Relaxed structures from a DFT study of Ga on Ti's site at the prismatic ⟨a⟩ edge dislocation in Ti (P63/mmc)

They can include metastable forms and reference structures, such as a clean host or a free molecule. Learned potentials proposed many of the starting structures, and made any amorphous part.

The defect in the dipole's cell (GaTi647), relaxed in PBEsol with the first 418 atoms held:
648
Lattice="39.0903 0 0 1.3669 30.2865 0 0 0 9.1859" pbc="T T T"
Ti 23.411 1.481 0.001
Ti 35.373 1.464 0.001
Ti 38.375 1.549 0.001
Ti 20.424 1.571 0.001
Ti 2.349 1.72 0.001
Ti 17.387 1.731 0.001
Ti 5.351 1.794 0.001
Ti 8.366 1.8 0.001
Ti 11.387 1.804 0.001
Ti 14.396 1.802 0.001
Ti 24.913 3.932 0.001
Ti 27.893 3.876 0.001
Ti 30.874 3.868 0.001
Ti 33.861 3.909 0.001
Ti 21.937 4.013 0.001
Ti 36.849 3.979 0.001
Ti 0.764 4.079 0.001
Ti 18.945 4.115 0.001
Ti 3.854 4.269 0.001
Ti 6.862 4.295 0.001
Ti 9.87 4.295 0.001
Ti 12.877 4.305 0.001
Ti 15.878 4.289 0.001
Ti 26.432 6.398 0.001
Ti 29.382 6.362 0.001
Ti 32.337 6.375 0.001
Ti 35.302 6.436 0.001
Ti 23.477 6.478 0.001
Ti 38.282 6.525 0.001
Ti 2.228 6.642 0.002
Ti 20.506 6.574 0.001
Ti 17.483 6.685 0.001
Ti 5.391 6.898 0.001
Ti 8.375 6.884 0.002
Ti 11.351 6.891 0.001
Ti 14.333 6.92 0.001
Ti 27.943 8.894 0.002
Ti 30.827 8.877 0.002
Ti 33.71 8.913 0.002
Ti 25.071 8.961 0.001
Ti 36.578 9 0.001
Ti 22.211 9.059 0.001
Ti 39.423 9.109 0.001
Ti 19.377 9.171 0.001
Ti 3.113 9.296 0.001
Ti 16.602 9.344 0.001
Ti 5.839 9.607 0.001
Ti 8.523 9.632 0
Ti 11.192 9.638 0.001
Ti 13.875 9.627 0
Ti 23.729 11.575 0.001
Ti 37.869 11.627 0.001
Ti 20.923 11.703 0.001
Ti 1.561 11.802 0.001
Ti 18.141 11.864 0.001
Ti 4.327 12.024 0.001
Ti 15.372 12.058 0
Ti 7.117 12.158 0
Ti 9.85 12.176 0
Ti 12.583 12.172 0
Ti 19.621 14.385 0.001
Ti 2.85 14.49 0
Ti 16.836 14.532 0
Ti 5.649 14.619 0
Ti 14.035 14.642 0
Ti 8.451 14.713 0
Ti 11.234 14.721 0
Ti 18.288 17.035 0.001
Ti 4.19 17.102 0
Ti 15.478 17.134 0
Ti 7.008 17.199 0
Ti 12.66 17.216 0
Ti 9.834 17.254 0
Ti 16.933 19.626 0.001
Ti 5.546 19.679 0
Ti 8.393 19.742 0
Ti 14.098 19.705 0
Ti 11.25 19.751 0
Ti 4.048 22.139 0
Ti 18.423 22.095 0.001
Ti 6.919 22.209 0
Ti 9.806 22.24 0
Ti 12.693 22.23 0
Ti 15.567 22.177 0
Ti 17.145 24.63 0.001
Ti 5.343 24.656 0.001
Ti 8.299 24.703 0.001
Ti 11.252 24.716 0.001
Ti 14.201 24.69 0
Ti 3.774 27.076 0.001
Ti 6.763 27.138 0.001
Ti 15.732 27.129 0.001
Ti 18.709 27.059 0.001
Ti 9.754 27.17 0.001
Ti 12.748 27.167 0.001
Ti 2.236 29.48 0.001
Ti 20.234 29.476 0.001
Ti 5.241 29.573 0.001
Ti 8.236 29.614 0.001
Ti 11.249 29.623 0.001
Ti 14.257 29.614 0.001
Ti 17.243 29.571 0.001
Ti 21.884 0.766 2.297
Ti 36.899 0.769 2.298
Ti 0.867 0.935 2.298
Ti 18.854 0.921 2.297
Ti 3.864 1.004 2.298
Ti 6.856 1.041 2.298
Ti 9.875 1.048 2.298
Ti 12.889 1.037 2.298
Ti 15.872 0.995 2.297
Ti 26.385 3.129 2.298
Ti 29.379 3.104 2.298
Ti 32.376 3.125 2.298
Ti 23.403 3.187 2.298
Ti 35.368 3.178 2.298
Ti 20.412 3.292 2.297
Ti 38.373 3.281 2.298
Ti 2.346 3.454 2.298
Ti 5.339 3.489 2.298
Ti 8.357 3.471 2.298
Ti 11.383 3.473 2.298
Ti 14.395 3.491 2.297
Ti 17.376 3.454 2.297
Ti 24.949 5.619 2.298
Ti 27.9 5.572 2.298
Ti 30.854 5.567 2.298
Ti 33.814 5.604 2.298
Ti 22 5.694 2.297
Ti 36.776 5.669 2.298
Ti 0.678 5.772 2.298
Ti 19.022 5.796 2.297
Ti 3.771 5.925 2.298
Ti 6.843 5.861 2.298
Ti 9.865 5.852 2.298
Ti 12.887 5.869 2.298
Ti 15.95 5.94 2.297
Ti 29.377 8.042 2.298
Ti 23.627 8.146 2.298
Ti 26.494 8.072 2.298
Ti 32.266 8.056 2.298
Ti 35.148 8.111 2.298
Ti 20.787 8.239 2.297
Ti 38.002 8.199 2.298
Ti 1.756 8.311 2.298
Ti 7.156 8.42 2.299
Ti 9.861 8.409 2.297
Ti 12.566 8.43 2.298
Ti 17.958 8.35 2.297
Ti 4.507 8.522 2.297
Ti 15.214 8.545 2.297
Ti 25.107 10.613 2.298
Ti 22.278 10.708 2.297
Ti 36.501 10.655 2.298
Ti 19.467 10.822 2.297
Ti 39.325 10.765 2.298
Ti 3.027 10.933 2.298
Ti 8.491 11.031 2.296
Ti 11.216 11.036 2.297
Ti 16.682 10.976 2.297
Ti 5.783 11.106 2.297
Ti 13.925 11.126 2.296
Ti 20.94 13.322 2.297
Ti 1.539 13.408 2.297
Ti 18.159 13.468 2.297
Ti 4.312 13.583 2.297
Ti 15.382 13.616 2.296
Ti 7.101 13.678 2.296
Ti 9.845 13.676 2.296
Ti 12.59 13.691 2.296
Ti 19.62 15.993 2.297
Ti 2.842 16.089 2.297
Ti 16.836 16.133 2.297
Ti 5.642 16.208 2.297
Ti 14.029 16.231 2.296
Ti 8.444 16.283 2.297
Ti 11.225 16.29 2.296
Ti 4.16 18.729 2.297
Ti 18.306 18.656 2.297
Ti 6.988 18.82 2.297
Ti 12.653 18.835 2.297
Ti 15.484 18.76 2.297
Ti 9.82 18.866 2.297
Ti 5.482 21.335 2.297
Ti 16.987 21.277 2.297
Ti 8.358 21.395 2.297
Ti 11.242 21.402 2.297
Ti 14.12 21.357 2.297
Ti 3.851 23.811 2.297
Ti 15.668 23.847 2.297
Ti 18.626 23.76 2.297
Ti 6.816 23.886 2.297
Ti 9.772 23.919 2.297
Ti 12.721 23.905 2.297
Ti 20.179 26.227 2.297
Ti 2.291 26.268 2.297
Ti 5.279 26.346 2.297
Ti 17.201 26.312 2.297
Ti 8.265 26.399 2.297
Ti 11.247 26.414 2.297
Ti 14.226 26.38 2.297
Ti 21.695 28.668 2.297
Ti 39.85 28.698 2.297
Ti 3.764 28.789 2.297
Ti 6.75 28.849 2.297
Ti 15.731 28.833 2.297
Ti 18.706 28.764 2.297
Ti 9.744 28.885 2.297
Ti 12.745 28.879 2.297
Ti 23.411 1.481 4.594
Ti 35.373 1.464 4.594
Ti 38.375 1.549 4.594
Ti 20.424 1.571 4.594
Ti 2.349 1.72 4.594
Ti 17.387 1.73 4.594
Ti 5.351 1.794 4.594
Ti 8.366 1.8 4.594
Ti 11.387 1.803 4.594
Ti 14.396 1.802 4.594
Ti 24.913 3.932 4.594
Ti 27.893 3.875 4.594
Ti 30.874 3.868 4.594
Ti 33.861 3.909 4.594
Ti 21.937 4.013 4.594
Ti 36.849 3.979 4.594
Ti 0.764 4.079 4.594
Ti 18.945 4.115 4.594
Ti 3.854 4.269 4.594
Ti 6.862 4.295 4.594
Ti 9.87 4.295 4.594
Ti 12.877 4.305 4.594
Ti 15.878 4.289 4.594
Ti 26.432 6.398 4.594
Ti 29.382 6.362 4.594
Ti 32.337 6.375 4.594
Ti 35.302 6.436 4.594
Ti 23.477 6.478 4.594
Ti 38.282 6.525 4.594
Ti 2.228 6.642 4.595
Ti 20.506 6.574 4.594
Ti 17.483 6.685 4.594
Ti 5.39 6.898 4.594
Ti 8.375 6.884 4.595
Ti 11.351 6.89 4.594
Ti 14.332 6.92 4.594
Ti 27.943 8.894 4.594
Ti 30.827 8.877 4.595
Ti 33.71 8.913 4.595
Ti 25.071 8.961 4.594
Ti 36.578 9 4.594
Ti 22.211 9.059 4.594
Ti 39.423 9.109 4.594
Ti 19.377 9.171 4.594
Ti 3.113 9.296 4.594
Ti 16.602 9.344 4.594
Ti 5.839 9.607 4.594
Ti 8.523 9.632 4.593
Ti 11.192 9.638 4.594
Ti 13.875 9.628 4.593
Ti 23.729 11.575 4.594
Ti 37.869 11.626 4.594
Ti 20.923 11.703 4.594
Ti 1.561 11.802 4.594
Ti 18.142 11.864 4.594
Ti 4.327 12.024 4.593
Ti 15.372 12.058 4.593
Ti 7.117 12.158 4.593
Ti 9.85 12.176 4.593
Ti 12.583 12.172 4.593
Ti 19.621 14.385 4.594
Ti 2.85 14.49 4.593
Ti 16.836 14.532 4.593
Ti 5.649 14.619 4.593
Ti 14.035 14.642 4.593
Ti 8.451 14.714 4.593
Ti 11.234 14.721 4.593
Ti 18.288 17.035 4.594
Ti 4.19 17.102 4.593
Ti 15.478 17.134 4.593
Ti 7.008 17.199 4.593
Ti 12.66 17.216 4.593
Ti 9.834 17.254 4.593
Ti 16.933 19.626 4.593
Ti 5.546 19.679 4.593
Ti 8.393 19.742 4.593
Ti 14.098 19.705 4.593
Ti 11.25 19.751 4.593
Ti 4.048 22.139 4.593
Ti 18.423 22.095 4.593
Ti 6.919 22.209 4.593
Ti 9.806 22.24 4.593
Ti 12.693 22.23 4.593
Ti 15.567 22.177 4.593
Ti 17.145 24.63 4.593
Ti 5.343 24.656 4.594
Ti 8.299 24.703 4.593
Ti 11.252 24.716 4.593
Ti 14.201 24.69 4.593
Ti 3.774 27.076 4.594
Ti 6.763 27.138 4.594
Ti 15.732 27.129 4.594
Ti 18.709 27.059 4.594
Ti 9.754 27.17 4.594
Ti 12.748 27.167 4.594
Ti 2.236 29.48 4.594
Ti 20.234 29.476 4.594
Ti 5.241 29.573 4.594
Ti 8.236 29.614 4.594
Ti 11.249 29.623 4.594
Ti 14.257 29.615 4.594
Ti 17.243 29.571 4.594
Ti 21.884 0.766 6.89
Ti 36.899 0.769 6.89
Ti 0.867 0.935 6.891
Ti 18.854 0.92 6.89
Ti 3.864 1.004 6.89
Ti 6.856 1.041 6.891
Ti 9.875 1.048 6.891
Ti 12.889 1.037 6.89
Ti 15.872 0.995 6.89
Ti 26.385 3.129 6.891
Ti 29.379 3.104 6.891
Ti 32.376 3.125 6.891
Ti 23.403 3.187 6.89
Ti 35.368 3.178 6.891
Ti 20.412 3.292 6.89
Ti 38.373 3.281 6.891
Ti 2.346 3.454 6.891
Ti 5.339 3.489 6.891
Ti 8.357 3.471 6.891
Ti 11.383 3.473 6.891
Ti 14.395 3.491 6.89
Ti 17.376 3.454 6.89
Ti 24.949 5.619 6.891
Ti 27.901 5.572 6.891
Ti 30.854 5.567 6.891
Ti 33.814 5.604 6.891
Ti 22 5.694 6.89
Ti 36.776 5.669 6.891
Ti 0.678 5.773 6.891
Ti 19.022 5.796 6.89
Ti 3.771 5.925 6.891
Ti 6.843 5.861 6.89
Ti 9.865 5.852 6.891
Ti 12.887 5.869 6.891
Ti 15.95 5.94 6.89
Ti 29.377 8.042 6.891
Ti 23.627 8.146 6.891
Ti 26.494 8.072 6.891
Ti 32.266 8.056 6.891
Ti 35.148 8.111 6.891
Ti 20.787 8.239 6.89
Ti 38.002 8.199 6.891
Ti 1.756 8.311 6.891
Ti 7.156 8.42 6.893
Ti 9.861 8.409 6.89
Ti 12.566 8.43 6.89
Ti 17.958 8.35 6.89
Ti 4.507 8.522 6.89
Ti 15.214 8.545 6.89
Ti 25.107 10.613 6.891
Ti 22.278 10.708 6.89
Ti 36.501 10.655 6.891
Ti 19.467 10.822 6.89
Ti 39.325 10.765 6.891
Ti 3.027 10.933 6.891
Ti 8.491 11.031 6.889
Ti 11.216 11.037 6.89
Ti 16.682 10.977 6.89
Ti 5.783 11.106 6.89
Ti 13.925 11.126 6.889
Ti 20.94 13.322 6.89
Ti 1.539 13.408 6.89
Ti 18.159 13.468 6.89
Ti 4.312 13.583 6.89
Ti 15.382 13.616 6.889
Ti 7.101 13.678 6.889
Ti 9.845 13.676 6.89
Ti 12.59 13.691 6.889
Ti 19.62 15.993 6.89
Ti 2.842 16.089 6.89
Ti 16.835 16.133 6.89
Ti 5.642 16.209 6.89
Ti 14.029 16.231 6.89
Ti 8.444 16.283 6.89
Ti 11.226 16.29 6.89
Ti 4.16 18.729 6.89
Ti 18.306 18.656 6.89
Ti 6.988 18.82 6.89
Ti 12.653 18.835 6.89
Ti 15.484 18.76 6.89
Ti 9.82 18.866 6.89
Ti 5.482 21.335 6.89
Ti 16.987 21.277 6.89
Ti 8.358 21.395 6.89
Ti 11.242 21.402 6.89
Ti 14.12 21.357 6.89
Ti 3.851 23.811 6.89
Ti 15.668 23.847 6.89
Ti 18.626 23.76 6.89
Ti 6.816 23.886 6.89
Ti 9.772 23.919 6.89
Ti 12.721 23.905 6.89
Ti 20.179 26.227 6.89
Ti 2.291 26.268 6.89
Ti 5.279 26.346 6.89
Ti 17.201 26.312 6.89
Ti 8.265 26.399 6.89
Ti 11.247 26.414 6.89
Ti 14.226 26.38 6.89
Ti 21.695 28.668 6.89
Ti 39.85 28.698 6.89
Ti 3.764 28.789 6.89
Ti 6.75 28.849 6.89
Ti 15.731 28.832 6.89
Ti 18.706 28.764 6.89
Ti 9.744 28.885 6.89
Ti 12.745 28.879 6.89
Ti 26.393 1.416 0.002
Ti 29.386 1.383 0
Ti 32.382 1.407 0.002
Ti 29.385 11.422 0.002
Ti 32.225 11.432 0.002
Ti 26.555 11.482 0.001
Ti 35.054 11.51 0.002
Ti 30.789 13.971 0.004
Ti 33.583 14.038 -0.001
Ti 25.184 14.097 0.003
Ti 36.391 14.137 0.003
Ti 22.4 14.23 0.001
Ti 39.162 14.312 0.001
Ti 26.62 16.607 0.003
Ti 29.416 16.57 0.008
Ti 32.139 16.576 0.009
Ti 34.936 16.635 0.003
Ti 21.08 16.904 0
Ti 1.384 16.986 -0.001
Ti 22.554 19.408 0.002
Ti 19.754 19.526 0.001
Ti 38.991 19.471 0.002
Ti 2.714 19.585 0.001
Ti 26.808 21.731 0.032
Ti 34.714 21.743 0.031
Ti 24.072 21.891 0.004
Ti 37.458 21.935 0.005
Ti 1.199 22.046 -0.001
Ti 21.258 22 -0.001
Ti 29.247 24.38 0.013
Ti 32.283 24.384 0.015
Ti 20.095 24.549 0.001
Ti 23.078 24.454 0.005
Ti 38.478 24.482 0.005
Ti 2.382 24.581 0.001
Ti 24.733 26.795 0.001
Ti 27.729 26.765 0.005
Ti 33.795 26.766 0.004
Ti 36.8 26.798 0.001
Ti 21.699 26.949 0
Ti 39.86 26.967 0.001
Ti 29.246 29.215 0.001
Ti 32.267 29.213 0.001
Ti 35.27 29.248 -0.001
Ti 23.263 29.323 0.002
Ti 26.249 29.252 -0.001
Ti 38.27 29.316 0.001
Ti 30.771 19.272 0.062
Ti 24.877 0.682 2.297
Ti 27.877 0.65 2.298
Ti 30.89 0.651 2.298
Ti 33.895 0.684 2.298
Ti 30.804 10.539 2.298
Ti 27.949 10.551 2.298
Ti 33.66 10.573 2.298
Ti 29.372 13.049 2.297
Ti 26.554 13.112 2.297
Ti 32.212 13.061 2.297
Ti 35.029 13.143 2.298
Ti 23.738 13.195 2.297
Ti 37.845 13.244 2.297
Ti 27.979 15.606 2.296
Ti 30.782 15.562 2.296
Ti 33.586 15.628 2.297
Ti 25.177 15.699 2.296
Ti 36.388 15.74 2.297
Ti 22.395 15.837 2.297
Ti 39.163 15.913 2.297
Ti 29.397 18.129 2.295
Ti 32.151 18.136 2.296
Ti 26.63 18.173 2.296
Ti 34.922 18.206 2.296
Ti 23.877 18.351 2.296
Ti 37.671 18.417 2.297
Ti 21.103 18.518 2.297
Ti 1.353 18.602 2.297
Ti 28.177 20.624 2.296
Ti 33.355 20.639 2.297
Ga 30.765 20.737 2.295
Ti 25.428 20.857 2.296
Ti 36.103 20.912 2.297
Ti 22.664 21.052 2.296
Ti 38.871 21.121 2.297
Ti 2.617 21.238 2.297
Ti 19.843 21.172 2.297
Ti 27.716 23.374 2.296
Ti 30.766 23.392 2.296
Ti 33.817 23.387 2.296
Ti 24.653 23.559 2.297
Ti 36.9 23.606 2.297
Ti 21.604 23.659 2.297
Ti 39.956 23.714 2.297
Ti 26.236 25.974 2.297
Ti 29.258 25.976 2.297
Ti 32.263 25.982 2.297
Ti 35.289 25.991 2.297
Ti 23.171 26.129 2.297
Ti 38.376 26.17 2.297
Ti 24.734 28.519 2.297
Ti 27.732 28.466 2.297
Ti 30.754 28.461 2.297
Ti 33.78 28.472 2.297
Ti 36.786 28.533 2.297
Ti 30.77 19.272 4.529
Ti 26.393 1.416 4.594
Ti 29.386 1.383 4.596
Ti 32.382 1.407 4.594
Ti 29.385 11.422 4.593
Ti 32.225 11.432 4.593
Ti 26.555 11.482 4.594
Ti 35.054 11.511 4.594
Ti 27.996 14.02 4.595
Ti 30.789 13.971 4.59
Ti 33.583 14.038 4.595
Ti 25.184 14.097 4.591
Ti 36.391 14.137 4.592
Ti 22.4 14.23 4.593
Ti 39.162 14.312 4.593
Ti 26.62 16.607 4.59
Ti 29.416 16.57 4.584
Ti 32.139 16.576 4.584
Ti 34.936 16.636 4.591
Ti 23.855 16.759 4.596
Ti 37.696 16.82 4.596
Ti 21.081 16.905 4.595
Ti 1.384 16.986 4.595
Ti 28.042 19.094 4.606
Ti 33.497 19.104 4.607
Ti 25.324 19.259 4.601
Ti 36.216 19.304 4.602
Ti 22.555 19.408 4.592
Ti 19.754 19.526 4.593
Ti 38.991 19.471 4.592
Ti 2.714 19.585 4.593
Ti 26.808 21.732 4.558
Ti 34.714 21.744 4.564
Ti 29.414 21.828 4.642
Ti 32.111 21.833 4.644
Ti 24.072 21.891 4.588
Ti 37.458 21.935 4.59
Ti 1.199 22.046 4.594
Ti 21.259 22 4.594
Ti 26.174 24.335 4.605
Ti 35.367 24.343 4.604
Ti 29.246 24.38 4.579
Ti 32.283 24.383 4.579
Ti 20.095 24.549 4.593
Ti 23.078 24.454 4.589
Ti 38.479 24.482 4.589
Ti 2.382 24.581 4.593
Ti 24.732 26.794 4.593
Ti 27.728 26.766 4.589
Ti 30.76 26.779 4.602
Ti 33.795 26.766 4.59
Ti 36.799 26.798 4.594
Ti 21.699 26.949 4.594
Ti 39.86 26.967 4.594
Ti 29.246 29.214 4.593
Ti 32.267 29.213 4.593
Ti 35.27 29.248 4.596
Ti 23.263 29.324 4.593
Ti 26.25 29.252 4.596
Ti 38.27 29.316 4.593
Ti 27.873 0.647 6.891
Ti 30.893 0.648 6.891
Ti 24.878 0.682 6.89
Ti 33.894 0.684 6.891
Ti 27.949 10.549 6.891
Ti 30.805 10.535 6.891
Ti 33.66 10.572 6.891
Ti 29.372 13.04 6.89
Ti 26.551 13.111 6.89
Ti 32.211 13.052 6.89
Ti 35.033 13.142 6.891
Ti 23.738 13.196 6.89
Ti 37.845 13.245 6.89
Ti 30.781 15.539 6.889
Ti 27.986 15.609 6.889
Ti 33.578 15.631 6.89
Ti 25.18 15.689 6.889
Ti 36.385 15.73 6.89
Ti 22.395 15.834 6.89
Ti 39.163 15.91 6.89
Ti 29.433 18.081 6.888
Ti 32.114 18.087 6.889
Ti 26.63 18.157 6.889
Ti 34.922 18.188 6.889
Ti 23.868 18.354 6.889
Ti 37.679 18.421 6.89
Ti 21.104 18.522 6.89
Ti 1.353 18.605 6.89
Ti 28.098 20.604 6.889
Ti 30.764 20.62 6.888
Ti 33.431 20.619 6.889
Ti 25.43 20.889 6.888
Ti 36.1 20.944 6.89
Ti 22.669 21.05 6.889
Ti 38.867 21.119 6.89
Ti 2.617 21.238 6.89
Ti 19.843 21.173 6.89
Ti 27.792 23.315 6.89
Ti 33.741 23.33 6.89
Ti 30.765 23.399 6.89
Ti 24.61 23.558 6.89
Ti 36.941 23.606 6.89
Ti 21.604 23.665 6.89
Ti 39.957 23.719 6.89
Ti 26.237 25.98 6.89
Ti 29.235 25.952 6.889
Ti 32.285 25.957 6.889
Ti 35.289 25.996 6.89
Ti 23.172 26.124 6.89
Ti 38.377 26.166 6.89
Ti 24.73 28.518 6.89
Ti 27.735 28.457 6.89
Ti 30.754 28.463 6.89
Ti 33.776 28.464 6.89
Ti 36.79 28.532 6.89
Ti 29.413 21.828 9.134
Ti 32.111 21.833 9.134
Ti 27.996 14.02 9.185
Ti 23.855 16.759 9.184
Ti 37.696 16.82 9.184
Ti 28.042 19.094 9.172
Ti 33.497 19.103 9.171
Ti 25.323 19.259 9.177
Ti 36.216 19.304 9.178
Ti 26.174 24.335 9.175
Ti 35.368 24.343 9.175
Ti 30.76 26.779 9.178
